Relaxed structures: Im-3m Fe(110) on P-31m Ta2N(10-10)

9 cells of Fe(110) on 2 of Ta2N(10-10), with [1-1-1] along [1-213]; the film is strained by +4.8% and −4.4% in the plane and −0.2% along its normal. The learned potential PET-MAD placed the film on the substrate, for up to three pairs of terminations. DFT then relaxed up to 6 Å on each side of the interface, with the rest of the substrate held and the rest of the film rigid, and the same atoms of each slab alone.

The interface (Fe54N18Ta36), relaxed in r2SCAN+rVV10:
108
Lattice="4.9232 5.2791 0 -4.9232 5.2791 0 0 0 38.4" pbc="T T F"
N 2.459 2.641 7.029
N 2.459 7.92 7.029
Ta -3.5 4.347 7.175
Ta 1.423 4.347 7.175
Ta -1.434 6.206 7.183
Ta 3.489 6.206 7.183
N 0 0.001 8.488
N 0 5.28 8.488
Ta 1.209 1.736 8.559
Ta -1.209 3.539 8.556
Ta 1.209 7.015 8.559
Ta -1.209 8.819 8.556
N -2.461 2.642 10.082
N 2.462 2.643 10.082
Ta -3.715 4.417 10.088
Ta 1.208 4.417 10.088
Ta -1.218 6.141 10.088
Ta 3.705 6.141 10.088
Ta 1.22 1.767 11.615
Ta -1.22 3.51 11.613
N -2.461 5.278 11.611
N 2.462 5.278 11.611
Ta 1.22 7.046 11.615
Ta -1.22 8.789 11.613
N 0 2.64 13.136
Ta -3.71 4.399 13.136
Ta 1.213 4.399 13.136
Ta -1.213 6.159 13.136
Ta 3.71 6.159 13.136
N 0 7.919 13.136
Ta 1.222 1.762 14.659
Ta -1.211 3.517 14.669
N -2.455 5.279 14.655
N 2.455 5.278 14.655
Ta 1.212 7.041 14.669
Ta -1.221 8.796 14.659
N -2.461 2.639 16.189
N 2.462 2.639 16.181
Ta -3.709 4.401 16.163
Ta 1.206 4.407 16.18
Ta -1.205 6.15 16.18
Ta 3.709 6.156 16.164
N 0 -0.001 17.724
Ta 1.179 1.77 17.7
Ta -1.203 3.51 17.732
Ta 1.204 7.047 17.732
Ta -1.178 8.787 17.7
N 0.001 5.278 17.799
Ta -3.584 4.391 19.145
Ta 3.585 6.166 19.146
N -2.461 7.918 19.126
N -2.461 2.639 19.185
Ta 1.393 4.36 19.177
Ta -1.392 6.196 19.176
Fe 0.773 0.911 21.202
Fe -2.459 7.916 21.207
Fe -0.767 9.64 21.201
Fe -1.359 2.165 21.348
Fe 1.367 8.385 21.345
Fe 0.235 3.948 21.384
Fe -1.997 4.975 21.418
Fe 2.003 5.577 21.419
Fe -0.23 6.604 21.382
Fe 0.558 2.337 23.297
Fe 2.207 4.077 23.322
Fe -3.836 4.69 23.308
Fe 3.843 5.861 23.308
Fe -2.2 6.474 23.321
Fe -0.551 8.214 23.296
Fe -1.638 3.514 23.361
Fe 0.003 5.276 23.393
Fe 1.645 7.038 23.361
Fe -1.362 2.042 25.333
Fe 0.279 3.799 25.338
Fe -1.918 4.992 25.34
Fe 1.925 5.559 25.34
Fe -4.103 6.157 25.32
Fe -0.272 6.753 25.338
Fe -2.458 7.915 25.326
Fe 1.369 8.509 25.333
Fe -0.813 9.673 25.32
Fe 0.551 2.343 27.331
Fe -1.637 3.516 27.331
Fe 2.192 4.102 27.331
Fe -3.826 4.689 27.331
Fe 0.004 5.275 27.331
Fe 3.833 5.862 27.331
Fe -2.184 6.449 27.331
Fe 1.645 7.035 27.331
Fe -0.543 8.208 27.331
Fe -1.364 2.049 29.345
Fe 0.277 3.809 29.345
Fe -1.911 4.982 29.345
Fe 1.918 5.569 29.345
Fe -4.099 6.155 29.345
Fe -0.27 6.742 29.345
Fe -2.458 7.915 29.345
Fe 1.371 8.502 29.345
Fe -0.817 9.675 29.345
Fe 0.551 2.343 31.359
Fe -1.637 3.516 31.359
Fe 2.192 4.102 31.359
Fe -3.826 4.689 31.359
Fe 0.004 5.275 31.359
Fe 3.833 5.862 31.359
Fe -2.184 6.449 31.359
Fe 1.645 7.035 31.359
Fe -0.543 8.208 31.359

The strained slab of Im-3m Fe(110) alone (Fe54), relaxed in r2SCAN+rVV10:
54
Lattice="4.9232 5.2791 0 -4.9232 5.2791 0 0 0 24" pbc="T T F"
Fe -1.367 2.052 7.004
Fe 0.274 3.812 7.004
Fe -1.914 4.985 7.004
Fe 1.915 5.571 7.004
Fe -4.102 6.158 7.004
Fe -0.273 6.745 7.004
Fe -2.461 7.918 7.004
Fe 1.368 8.504 7.004
Fe -0.82 9.677 7.004
Fe 0.548 2.345 8.987
Fe -1.64 3.518 8.987
Fe 2.189 4.105 8.987
Fe -3.828 4.692 8.987
Fe 0.001 5.278 8.987
Fe 3.83 5.865 8.987
Fe -2.187 6.451 8.987
Fe 1.642 7.038 8.987
Fe -0.546 8.211 8.987
Fe -1.367 2.052 11.005
Fe 0.274 3.812 11.005
Fe -1.914 4.985 11.005
Fe 1.915 5.571 11.005
Fe -4.102 6.158 11.005
Fe -0.273 6.745 11.005
Fe -2.461 7.918 11.005
Fe 1.368 8.504 11.005
Fe -0.82 9.677 11.005
Fe 0.548 2.345 13.007
Fe -1.64 3.518 13.007
Fe 2.189 4.105 13.007
Fe -3.828 4.692 13.007
Fe 0.001 5.278 13.007
Fe 3.83 5.865 13.007
Fe -2.187 6.451 13.007
Fe 1.642 7.038 13.007
Fe -0.546 8.211 13.007
Fe -1.367 2.052 15.021
Fe 0.274 3.812 15.021
Fe -1.914 4.985 15.021
Fe 1.915 5.571 15.021
Fe -4.102 6.158 15.021
Fe -0.273 6.745 15.021
Fe -2.461 7.918 15.021
Fe 1.368 8.504 15.021
Fe -0.82 9.677 15.021
Fe 0.548 2.345 17.035
Fe -1.64 3.518 17.035
Fe 2.189 4.105 17.035
Fe -3.828 4.692 17.035
Fe 0.001 5.278 17.035
Fe 3.83 5.865 17.035
Fe -2.187 6.451 17.035
Fe 1.642 7.038 17.035
Fe -0.546 8.211 17.035
